Relaxed structures: monolayer SnSe2 on Hf(10-10)

The learned potential PET-MAD placed the sheet on the contact. DFT then relaxed the sheet and the contact's outer planes.

The sheet on a slab of the contact (Hf64Se20Sn10), relaxed in r2SCAN+rVV10:
94
Lattice="-1.9081 9.9147 0 -11.4486 -6.6098 0 0 0 29.9708" pbc="T T F"
Hf -8.825 -3.718 7.09
Hf -5.724 -3.305 7.09
Hf -9.779 1.239 7.09
Hf -6.678 1.653 7.09
Hf -3.578 2.066 7.09
Hf -0.477 2.479 7.09
Hf -4.532 7.023 7.09
Hf -1.431 7.436 7.09
Hf -10.852 -1.446 8.006
Hf -7.752 -1.033 8.006
Hf -4.651 -0.62 8.006
Hf -1.55 -0.207 8.006
Hf -11.806 3.511 8.006
Hf -8.706 3.925 8.006
Hf -5.605 4.338 8.006
Hf -2.504 4.751 8.006
Hf -10.375 -3.925 9.74
Hf -7.275 -3.511 9.74
Hf -11.329 1.033 9.74
Hf -8.229 1.446 9.74
Hf -5.128 1.859 9.74
Hf -2.027 2.272 9.74
Hf -6.082 6.816 9.74
Hf -2.981 7.229 9.74
Hf -9.302 -1.239 10.743
Hf -6.201 -0.826 10.743
Hf -3.101 -0.413 10.743
Hf 0 0 10.743
Hf -10.256 3.718 10.743
Hf -7.155 4.131 10.743
Hf -4.055 4.544 10.743
Hf -0.954 4.957 10.743
Hf -8.825 -3.718 12.497
Hf -5.724 -3.305 12.497
Hf -9.779 1.239 12.497
Hf -6.678 1.653 12.497
Hf -3.578 2.066 12.497
Hf -0.477 2.479 12.497
Hf -4.532 7.023 12.497
Hf -1.431 7.436 12.497
Hf -10.852 -1.446 13.534
Hf -7.752 -1.033 13.534
Hf -4.651 -0.62 13.534
Hf -1.55 -0.207 13.534
Hf -11.806 3.511 13.534
Hf -8.706 3.925 13.534
Hf -5.605 4.338 13.534
Hf -2.504 4.751 13.534
Hf -10.241 -3.894 15.128
Hf -6.958 -3.467 15.051
Hf -8.562 1.401 15.052
Hf -5.271 1.828 15.131
Hf -2.03 2.266 15.132
Hf -2.98 7.23 15.581
Hf -11.392 1.065 15.73
Hf -6.03 6.796 15.719
Hf -9.244 -1.305 16.187
Hf -6.278 -0.758 16.167
Hf -10.23 3.914 16.242
Hf -7.187 3.93 16.258
Hf -4.11 4.438 16.334
Hf -11.392 -6.488 16.387
Hf -12.33 -1.739 16.357
Hf -3.199 -0.313 16.404
Se -11.814 -4.102 17.331
Se -8.4 -3.566 17.286
Se -7.121 1.498 17.29
Se -3.701 2.056 17.335
Se -10.693 -0.436 18.033
Se -6.031 5.269 18.025
Se -2.641 5.713 17.996
Se -3.333 8.714 18.003
Se -4.86 -1.596 18.053
Se -11.365 2.624 18.057
Sn -5.191 0.847 20.91
Sn -5.071 7.318 20.915
Sn -7.199 -2.53 21.01
Sn -1.284 0.89 21.008
Sn -12.779 0.784 21.066
Sn -9.013 0.903 21.131
Sn -7.196 3.971 21.128
Sn -3.223 4.059 21.115
Sn -10.869 -2.556 21.172
Sn -10.816 4.172 21.264
Se -3.261 -0.324 22.383
Se -7.079 6.32 22.439
Se -7.03 -0.301 22.514
Se -10.882 -0.306 22.65
Se -12.83 3.004 22.614
Se -5.178 2.962 22.611
Se -3.243 6.282 22.629
Se -1.354 2.976 22.725
Se -8.963 -3.539 22.81
Se -9.008 2.98 22.872

The sheet on a slab of the contact (Hf80Se20Sn10), relaxed in r2SCAN+rVV10:
110
Lattice="-1.9081 9.9147 0 -11.4486 -6.6098 0 0 0 32.7401" pbc="T T F"
Hf -10.375 -3.925 7.093
Hf -7.275 -3.511 7.093
Hf -11.329 1.033 7.093
Hf -8.229 1.446 7.093
Hf -5.128 1.859 7.093
Hf -2.027 2.272 7.093
Hf -6.082 6.816 7.093
Hf -2.981 7.229 7.093
Hf -9.302 -1.239 8.003
Hf -6.201 -0.826 8.003
Hf -3.101 -0.413 8.003
Hf 0 0 8.003
Hf -10.256 3.718 8.003
Hf -7.155 4.131 8.003
Hf -4.055 4.544 8.003
Hf -0.954 4.957 8.003
Hf -8.825 -3.718 9.733
Hf -5.724 -3.305 9.733
Hf -9.779 1.239 9.733
Hf -6.678 1.653 9.733
Hf -3.578 2.066 9.733
Hf -0.477 2.479 9.733
Hf -4.532 7.023 9.733
Hf -1.431 7.436 9.733
Hf -10.852 -1.446 10.741
Hf -7.752 -1.033 10.741
Hf -4.651 -0.62 10.741
Hf -1.55 -0.207 10.741
Hf -11.806 3.511 10.741
Hf -8.706 3.925 10.741
Hf -5.605 4.338 10.741
Hf -2.504 4.751 10.741
Hf -10.375 -3.925 12.528
Hf -7.275 -3.511 12.528
Hf -11.329 1.033 12.528
Hf -8.229 1.446 12.528
Hf -5.128 1.859 12.528
Hf -2.027 2.272 12.528
Hf -6.082 6.816 12.528
Hf -2.981 7.229 12.528
Hf -9.302 -1.239 13.516
Hf -6.201 -0.826 13.516
Hf -3.101 -0.413 13.516
Hf 0 0 13.516
Hf -10.256 3.718 13.516
Hf -7.155 4.131 13.516
Hf -4.055 4.544 13.516
Hf -0.954 4.957 13.516
Hf -8.825 -3.718 15.278
Hf -5.724 -3.305 15.278
Hf -9.779 1.239 15.278
Hf -6.678 1.653 15.278
Hf -3.578 2.066 15.278
Hf -0.477 2.479 15.278
Hf -4.532 7.023 15.278
Hf -1.431 7.436 15.278
Hf -10.852 -1.446 16.329
Hf -7.752 -1.033 16.329
Hf -4.651 -0.62 16.329
Hf -1.55 -0.207 16.329
Hf -11.806 3.511 16.329
Hf -8.706 3.925 16.329
Hf -5.605 4.338 16.329
Hf -2.504 4.751 16.329
Hf -10.057 -3.876 17.826
Hf -11.654 0.985 17.826
Hf -8.37 1.415 17.908
Hf -5.133 1.863 17.905
Hf -1.89 2.302 17.909
Hf -6.101 6.834 18.34
Hf -7.224 -3.532 18.521
Hf -3.05 7.247 18.509
Hf -11.424 -6.41 19.044
Hf -12.341 -1.715 18.962
Hf -9.371 -1.175 18.971
Hf -10.289 3.517 19.034
Hf -3.05 -0.304 19.13
Hf -6.288 -0.726 19.165
Hf -7.21 4.015 19.156
Hf -3.961 4.428 19.185
Se -11.495 -3.977 20.071
Se -10.218 1.087 20.073
Se -6.801 1.639 20.117
Se -3.461 2.072 20.119
Se -5.74 5.369 20.748
Se -7.937 -2.023 20.84
Se -4.529 -1.563 20.796
Se -9.147 4.83 20.828
Se -2.324 5.728 20.837
Se -3.034 8.779 20.817
Sn -6.017 -3.169 23.722
Sn -7.98 0.304 23.72
Sn -9.996 -3.142 23.8
Sn -4.094 0.32 23.802
Sn -4.188 6.83 23.834
Sn -11.818 0.341 23.878
Sn -6.049 3.498 23.918
Sn -2.22 3.468 23.921
Sn -9.956 3.394 23.974
Sn -0.238 0.286 24.051
Se -6.063 -0.897 25.189
Se -7.993 -4.17 25.288
Se -9.847 -0.881 25.267
Se -2.268 -0.869 25.393
Se -6.079 5.725 25.427
Se -2.255 5.733 25.373
Se -7.952 2.386 25.468
Se -4.152 2.428 25.499
Se -11.786 -4.117 25.593
Se -11.803 2.382 25.666
